Relaxed surfaces of CuGa2LiS4 (I-42m)

Miller indices refer to the conventional cell with roughly a = 5.3 Å, c = 11.0 Å. A slab's termination, or an adsorbate's site, needn't be the most stable one. Unless it was free, the lattice is the bulk crystal's, which may come from another functional.

A (001) slab (3 Cu, 6 Ga, 3 Li and 12 S atoms), relaxed in r2SCAN with the first 10 atoms held:
24
Lattice="5.2469 0 0 0 5.2469 0 0 0 30.7373" pbc="T T F"
Li 0 0 12.602
Cu 2.623 2.623 12.602
S 3.906 1.341 14.012
S 1.341 3.906 14.012
Ga 2.623 0 15.369
Ga 0 2.623 15.369
S 1.283 1.283 16.725
S 3.964 3.964 16.725
Cu 0 0 18.135
Li 2.623 2.623 18.135
Cu 0 0 8.121
S 3.782 1.465 8.439
S 1.465 3.782 8.439
Ga 2.623 0 9.827
Ga 0 2.623 9.827
S 1.327 1.327 11.201
S 3.92 3.92 11.201
S 3.968 1.279 19.546
S 1.279 3.968 19.546
Ga 2.623 0 20.907
Ga 0 2.623 20.907
S 1.418 1.418 22.265
S 3.829 3.829 22.265
Li 0 0 23.242

A (102) slab (6 Cu, 12 Ga, 6 Li and 24 S atoms), relaxed in r2SCAN:
48
Lattice="5.2469 0 0 0 15.2496 0 0 0 23.7363" pbc="T T F"
S 3.736 3.994 6.786
S 3.928 11.552 6.876
S 3.977 0.274 7.06
S 4.033 7.807 7.142
Li 2.687 13.494 7.182
Ga 2.894 2.171 7.577
Cu 2.968 5.886 7.573
Ga 3.009 9.759 7.629
Li 5.13 4.112 8.735
Cu 5.018 11.632 8.875
Ga 5.184 0.155 8.986
S 1.188 2.11 9.046
S 1.229 9.797 9.028
S 1.195 13.506 9.022
S 1.338 5.967 9.094
Ga 0.039 7.825 9.054
S 3.817 0.289 10.833
Cu 2.603 2.252 10.858
S 3.925 4.13 10.885
S 3.899 11.778 10.908
Ga 2.533 13.626 10.903
Ga 2.638 6.03 10.986
S 3.959 7.908 10.952
Li 2.557 9.83 10.999
Li 5.181 0.407 12.737
Ga 0.014 4.207 12.75
S 1.336 2.329 12.785
Ga 5.157 11.861 12.833
S 1.275 13.709 12.829
S 1.301 6.107 12.851
Cu 5.226 7.986 12.878
S 1.193 9.949 12.904
S 3.961 4.271 14.642
S 3.853 0.44 14.709
Ga 2.663 2.413 14.682
S 3.811 8.127 14.691
S 3.819 11.981 14.714
Ga 2.56 10.082 14.75
Cu 2.394 13.856 14.861
Li 2.507 6.126 15.001
Ga 0.386 0.478 16.107
Cu 0.344 4.352 16.164
Ga 0.271 8.067 16.16
S 1.41 2.431 16.594
Li 0.064 11.993 16.554
S 1.354 9.963 16.676
S 1.112 6.244 16.95
S 1.305 13.935 16.86

A (001) slab (3 Cu, 6 Ga, 3 Li and 12 S atoms), relaxed in r2SCAN with the first 8 atoms held:
24
Lattice="5.2469 0 0 0 5.2469 0 0 0 29.3279" pbc="T T F"
S 3.964 1.283 12.602
S 1.283 3.964 12.602
Ga 2.623 0 13.959
Ga 0 2.623 13.959
S 1.341 1.341 15.316
S 3.906 3.906 15.316
Li 0 0 16.725
Cu 2.623 2.623 16.725
S 3.901 1.346 7.056
S 1.346 3.901 7.056
Ga 2.623 0 8.358
Ga 0 2.623 8.358
S 1.286 1.286 9.788
S 3.961 3.961 9.788
Cu 0 0 11.123
Li 2.623 2.623 11.126
S 3.911 1.336 18.171
S 1.336 3.911 18.171
Ga 2.623 0 19.496
Ga 0 2.623 19.496
S 1.394 1.394 20.949
S 3.852 3.852 20.949
Cu 0 0 21.725
Li 2.623 2.623 22.519

A (103) slab (8 Cu, 16 Ga, 8 Li and 32 S atoms), relaxed in r2SCAN with the first 22 atoms held:
64
Lattice="9.9715 0 0 2.7608 10.124 0 0 0 26.2095" pbc="T T F"
S 5.388 2.64 11.181
S 6.768 7.702 11.181
Cu 7.519 3.388 11.596
Cu 8.9 8.45 11.596
S 8.976 1.661 12.012
S 10.357 6.723 12.012
Ga 1.153 2.405 12.35
Ga 2.534 7.467 12.35
S 2.565 0.63 12.723
S 3.946 5.692 12.723
Li 4.759 1.422 13.105
Li 6.139 6.484 13.105
S 7.627 4.688 13.487
S 9.007 9.75 13.487
Ga 8.364 0.438 13.859
Ga 9.744 5.5 13.859
S 1.247 3.769 14.198
S 2.627 8.831 14.198
Cu 3.378 4.517 14.613
Cu 4.759 9.579 14.613
S 4.835 2.791 15.029
S 6.215 7.853 15.029
Li 6.004 9.172 7.223
S 5.933 2.38 7.439
S 7.399 7.35 7.462
S 9.596 1.604 7.879
S 11.009 6.679 7.917
Ga 7.911 2.911 8.273
Ga 9.364 8.004 8.345
S 4.502 5.493 8.898
S 3.099 0.531 8.989
Cu 1.424 2.065 8.996
Cu 2.887 7.039 9.017
Ga 5.245 1.341 9.291
Ga 6.575 6.297 9.338
S 8.12 4.625 9.743
S 9.483 9.726 9.772
Li 9.005 0.402 9.894
Li 10.383 5.439 9.898
S 1.804 3.619 10.52
S 3.175 8.673 10.498
Ga 3.95 4.39 10.821
Ga 5.303 9.419 10.869
Ga 8.348 8.59 15.34
Ga 6.964 3.567 15.389
S 8.425 1.815 15.689
S 9.799 6.865 15.713
Li 10.546 2.693 16.319
Li 11.931 7.745 16.306
S 2.136 0.841 16.447
S 3.495 5.899 16.456
Ga 4.29 1.606 16.921
Ga 5.675 6.537 16.868
Cu 7.946 0.282 17.209
Cu 9.232 5.31 17.198
S 8.489 9.94 17.222
S 7.052 4.796 17.31
Ga 2.778 4.319 17.918
Ga 4.152 9.418 17.884
S 10.636 4.061 18.304
S 12.033 9.098 18.32
S 4.214 2.861 18.764
S 5.511 7.854 18.755
Li 7.643 8.707 18.983

A (105) slab (6 Cu, 12 Ga, 6 Li and 24 S atoms), relaxed in r2SCAN with the first 20 atoms held:
48
Lattice="5.2469 0 0 -2.6234 14.2361 0 0 0 27.6129" pbc="T T F"
S 1.341 0.367 11.39
Ga 0 10.477 11.658
S 3.906 6.297 11.948
Li 0 2.15 12.168
S 1.283 12.239 12.387
Ga 2.623 8.059 12.677
S 1.341 3.933 12.945
Cu 0 13.969 13.187
S -1.283 9.768 13.429
Ga 0 5.642 13.697
S 3.906 1.462 13.987
Li 2.623 11.552 14.207
S 1.283 7.405 14.426
Ga 2.623 3.225 14.716
S -1.283 13.335 14.984
Cu 0 9.134 15.226
S 3.964 4.934 15.468
Ga 0 0.808 15.736
S 1.283 10.864 16.026
Li 2.623 6.717 16.246
S 1.617 1.952 7.84
Cu 0.135 0.473 8.063
S 1.283 13.429 8.853
S 1.446 5.391 9.134
Ga 0.514 3.457 9.156
Ga 2.744 1.003 9.658
S -1.107 11.287 9.769
Li -0.109 6.796 10.049
Cu 2.652 9.835 10.005
S 3.929 2.893 10.357
Ga 2.658 12.858 10.647
S 1.19 8.631 10.903
Cu 2.449 4.637 11.062
S 1.232 2.611 16.429
Ga 0.035 12.655 16.785
S -1.23 8.48 17.026
Cu -0.126 4.269 17.408
S 3.993 0.103 17.496
Ga 2.683 10.217 17.761
S 1.318 5.989 18.023
Li 2.665 1.945 18.183
S -1.379 12.043 18.465
Ga 0.144 7.813 18.836
S 3.976 3.518 19.221
Ga 3.138 5.504 19.323
S 1.528 9.466 19.571
Li -0.084 11.005 20.03
S -1.152 7.092 20.513
